Relaxed point defects in Ca2SrPt (Pnma)

Each is one defect in a periodic cell, named by the atoms that it adds and removes. Nearby atoms may have rearranged, and its site needn't be the most stable one. Unless it was free, the lattice is the bulk crystal's, which may come from another functional.

One interstitial H atom (Ca8HPt4Sr4), relaxed in r2SCAN with the lattice free:
17
Lattice="-0.0305 -0.1443 6.6481 7.8475 0.011 -0.0371 0.0128 9.8886 -0.2152" pbc="T T T"
Pt 3.024 2.335 0.362
Sr 7.554 7.363 0.661
Ca 5.349 0.583 0.902
Ca 5.237 4.158 0.893
Ca 1.187 0.673 2.028
Ca 1.344 4.236 2.101
Sr 3.676 7.429 2.228
Pt 6.9 2.554 2.738
Pt 0.975 7.088 3.533
Sr 4.198 2.222 4.043
Ca 6.527 5.418 4.172
Ca 6.693 8.984 4.231
Ca 2.643 5.491 5.383
Ca 2.518 9.068 5.36
Sr 0.321 2.292 5.606
Pt 4.849 7.334 5.903
H 0.014 9.692 6.363
